Relaxed crystal structures

Cu2RuS3 (I4/mmm), relaxed in r2SCAN+rVV10:
{"group": "I4/mmm", "cell": {"a": 3.366, "c": 15.465}, "sites": [["Cu", "4e", 0, 0, 0.33], ["Ru", "2a", 0, 0, 0], ["S", "2b", 0, 0, 0.5], ["S", "4e", 0, 0, 0.1581]]}

Cu2RuS3 (Cc), relaxed in r2SCAN+rVV10:
{"group": "Cc", "cell": {"a": 6.341, "b": 10.884, "c": 6.407, "beta": 109.96}, "sites": [["Ru", "4a", 0, 0.0772, 0], ["Cu", "4a", -0.0177, 0.4199, -0.0231], ["Cu", "4a", -0.0037, 0.7618, -0.0189], ["S", "4a", 0.3743, 0.0916, 0.1055], ["S", "4a", 0.3632, 0.4187, 0.1301], ["S", "4a", 0.3745, 0.7481, 0.1097]]}

Cu2RuS3 (C2/m), relaxed in r2SCAN+rVV10:
{"group": "C2/m", "cell": {"a": 6.319, "b": 10.278, "c": 5.822, "beta": 91.9}, "sites": [["Ru", "4g", 0, 0.3619, 0], ["S", "4i", 0.3836, 0, 0.2768], ["S", "8j", 0.8363, 0.1713, 0.2117], ["Cu", "8j", 0.8338, 0.1559, 0.6135]]}

Cu2RuS3 (Pca21), relaxed in r2SCAN+rVV10:
{"group": "Pca2_1", "cell": {"a": 5.618, "b": 33.096, "c": 5.626}, "sites": [["Ru", "4a", 0.5001, 0.0424, 0.0007], ["Ru", "4a", 0.0009, 0.1272, 0], ["Ru", "4a", 0.5068, 0.2115, -0.0093], ["S", "4a", 0.3877, 0.0234, 0.3885], ["S", "4a", 0.6125, 0.0615, 0.6134], ["S", "4a", 0.3873, 0.1081, 0.1131], ["S", "4a", 0.6116, 0.1467, 0.8882], ["S", "4a", 0.385, 0.1931, 0.3822], ["S", "4a", 0.6087, 0.2291, 0.6096], ["S", "4a", 0.4631, 0.2896, 0.0469], ["S", "4a", 0.5311, 0.373, 0.6004], ["S", "4a", 0.4704, 0.4623, 0.0833], ["Cu", "4a", 0.4323, 0.2842, 0.456], ["Cu", "4a", 0.7821, 0.3172, 0.2562], ["Cu", "4a", 0.3224, 0.3496, 0.2658], ["Cu", "4a", 0.1737, 0.4244, 0.2647], ["Cu", "4a", 0.6389, 0.4077, 0.266], ["Cu", "4a", 0.8284, 0.4781, 0.2446]]}

Cu2RuS3 (Pca21), relaxed in r2SCAN+rVV10:
{"group": "Pca2_1", "cell": {"a": 5.625, "b": 10.802, "c": 5.646}, "sites": [["Ru", "4a", 0.5078, 0.1282, -0.009], ["S", "4a", 0.3859, 0.0709, 0.3838], ["S", "4a", 0.609, 0.1824, 0.6112], ["S", "4a", 0.4664, 0.3639, 0.0576], ["Cu", "4a", 0.4315, 0.3533, 0.4699], ["Cu", "4a", 0.7817, 0.4596, 0.2606]]}

Cu2RuS3 (P1), relaxed in r2SCAN+rVV10:
{"group": "P1", "cell": {"a": 5.634, "b": 32.891, "c": 5.659, "alpha": 89.28, "beta": 89.87, "gamma": 89.27}, "sites": [["Ru", "1a", 0.5, 0.0424, 0], ["Ru", "1a", 0.5062, 0.9572, 0.5062], ["Ru", "1a", 0.0063, 0.9574, 0.0062], ["Ru", "1a", 0, 0.0426, 0.4999], ["Ru", "1a", -0.006, 0.1279, -0.0068], ["Ru", "1a", 0.0113, 0.8723, 0.5121], ["Ru", "1a", 0.5127, 0.8717, 0.0119], ["Ru", "1a", 0.4932, 0.1277, 0.4934], ["Ru", "1a", 0.4912, 0.212, 0.9778], ["Ru", "1a", 0.5106, 0.7866, 0.5083], ["Ru", "1a", 0.0241, 0.7882, 1.009], ["Ru", "1a", 0.981, 0.2128, 0.4785], ["S", "1a", 0.3894, 0.0234, 0.3889], ["S", "1a", 0.6175, 0.9763, 0.8923], ["S", "1a", 0.8928, 0.9764, 0.3924], ["S", "1a", 0.1141, 0.0235, 0.8889], ["S", "1a", 0.6111, 0.0616, 0.6111], ["S", "1a", 0.3955, 0.9379, 0.1205], ["S", "1a", 0.1204, 0.9382, 0.6204], ["S", "1a", 0.8862, 0.0617, 0.1115], ["S", "1a", 0.3823, 0.1085, 0.1075], ["S", "1a", 0.6238, 0.8911, 0.624], ["S", "1a", 0.898, 0.8913, 0.1235], ["S", "1a", 0.1079, 0.1086, 0.6079], ["S", "1a", 0.604, 0.1466, 0.8791], ["S", "1a", 0.4025, 0.852, 0.4013], ["S", "1a", 0.1257, 0.8532, 0.901], ["S", "1a", 0.8807, 0.1475, 0.38], ["S", "1a", 0.3741, 0.1939, 0.3717], ["S", "1a", 0.6305, 0.805, 0.8992], ["S", "1a", 0.9012, 0.8063, 0.3992], ["S", "1a", 0.101, 0.1944, 0.8708], ["S", "1a", 0.5968, 0.2304, 0.5974], ["S", "1a", 0.4083, 0.7684, 0.1297], ["S", "1a", 0.1254, 0.7701, 0.631], ["S", "1a", 0.8706, 0.2304, 0.097], ["S", "1a", 0.3924, 0.2816, 0.0644], ["S", "1a", 0.5239, 0.7052, 0.5954], ["S", "1a", 0.9486, 0.716, 0.087], ["S", "1a", 0.0399, 0.2906, 0.5477], ["S", "1a", 0.9383, 0.3758, 0.1145], ["S", "1a", 0.4835, 0.3852, 0.6201], ["S", "1a", 0.5223, 0.46, 1.0414], ["S", "1a", 0.02, 0.4626, 0.5598], ["S", "1a", 0.087, 0.5436, 0.1272], ["S", "1a", 0.593, 0.5418, 0.6072], ["S", "1a", 0.4959, 0.6285, 0.1595], ["S", "1a", 0.0294, 0.6228, 0.7106], ["Cu", "1a", 0.4523, 0.289, 0.4447], ["Cu", "1a", 0.556, 0.7066, 1.0022], ["Cu", "1a", 0.9015, 0.7188, 0.4898], ["Cu", "1a", -0.002, 0.2891, 0.9476], ["Cu", "1a", 0.659, 0.3293, 0.0949], ["Cu", "1a", 0.1857, 0.6846, 0.796], ["Cu", "1a", 0.2495, 0.682, 0.3025], ["Cu", "1a", 0.7535, 0.3336, 0.6264], ["Cu", "1a", 0.2334, 0.3553, 0.3592], ["Cu", "1a", 0.3331, 0.3289, 0.7848], ["Cu", "1a", 0.7369, 0.6459, 0.4769], ["Cu", "1a", 0.9074, 0.6462, 1.0801], ["Cu", "1a", 0.2925, 0.3995, 0.9714], ["Cu", "1a", 0.8352, 0.4052, 0.4584], ["Cu", "1a", 0.8735, 0.4326, 0.8897], ["Cu", "1a", 0.3441, 0.4348, 0.3672], ["Cu", "1a", 0.1879, 0.4891, 0.8845], ["Cu", "1a", 0.6901, 0.4867, 0.3641], ["Cu", "1a", 0.7634, 0.5179, 0.9521], ["Cu", "1a", 0.2693, 0.5141, 0.446], ["Cu", "1a", 0.7533, 0.5755, 0.2758], ["Cu", "1a", 0.2561, 0.5665, 0.774], ["Cu", "1a", 0.1677, 0.6022, 0.355], ["Cu", "1a", 0.6628, 0.5966, 0.8431]]}

Cu2RuS3 (Pmmn), relaxed in r2SCAN+rVV10:
{"group": "Pmmn", "origin": 1, "cell": {"a": 3.791, "b": 11.538, "c": 4.83}, "sites": [["Ru", "2a", 0, 0, 0.0388], ["Cu", "4e", 0, 0.3233, -0.0152], ["S", "4e", 0, 0.1658, 0.2934], ["S", "2b", 0, 0.5, 0.2104]]}

Cu2TiS3 (Cc), no spin, relaxed in r2SCAN+rVV10:
{"group": "Cc", "cell": {"a": 6.389, "b": 11.142, "c": 6.55, "beta": 109.05}, "sites": [["Ti", "4a", 0, 0.0829, 0], ["Cu", "4a", -0.0227, 0.4136, -0.0127], ["Cu", "4a", -0.0031, 0.7484, -0.0089], ["S", "4a", 0.3723, 0.0832, 0.121], ["S", "4a", 0.3618, 0.4126, 0.1209], ["S", "4a", 0.3727, 0.7458, 0.1251]]}

Cu2TiS3 (Pmmn), no spin, relaxed in r2SCAN+rVV10:
{"group": "Pmmn", "origin": 1, "cell": {"a": 3.875, "b": 11.401, "c": 5.134}, "sites": [["Ti", "2a", 0, 0, 0.0234], ["Cu", "4e", 0, 0.3269, -0.0158], ["S", "4e", 0, 0.1636, 0.2677], ["S", "2b", 0, 0.5, 0.2356]]}

Cu2RuS3 (Pc), relaxed in r2SCAN+rVV10:
{"group": "Pc", "cell": {"a": 21.905, "b": 5.653, "c": 5.663, "beta": 91.04}, "sites": [["Cu", "2a", 0, -0.0039, 0], ["Cu", "2a", 0.071, 0.4679, 0.312], ["Cu", "2a", 0.1087, 0.1743, 0.0095], ["Cu", "2a", 0.7162, 0.2907, 0.5733], ["Cu", "2a", 0.7795, 0.0341, 0.2208], ["Cu", "2a", 0.785, 0.3666, -0.0789], ["Cu", "2a", 0.8981, 0.0646, 0.2712], ["Cu", "2a", 0.9223, 0.3544, 0.8977], ["Ru", "2a", 0.2195, 0.2561, 0.5491], ["Ru", "2a", 0.3466, 0.2491, 0.0676], ["Ru", "2a", 0.4745, 0.2507, 0.5768], ["Ru", "2a", 0.6017, 0.243, 0.0767], ["S", "2a", 0.1034, 0.2085, 0.6082], ["S", "2a", 0.193, 0.3592, 0.1679], ["S", "2a", 0.2471, 0.1347, -0.0578], ["S", "2a", 0.3175, 0.3618, 0.4539], ["S", "2a", 0.3755, 0.1369, 0.683], ["S", "2a", 0.4456, 0.3631, 0.1882], ["S", "2a", 0.5034, 0.1381, -0.0331], ["S", "2a", 0.5742, 0.3645, 0.4674], ["S", "2a", 0.6286, 0.1384, 0.6999], ["S", "2a", 0.7102, 0.3168, 0.1824], ["S", "2a", 0.8474, 0.2548, 0.6318], ["S", "2a", 0.9769, 0.3097, 0.2366]]}
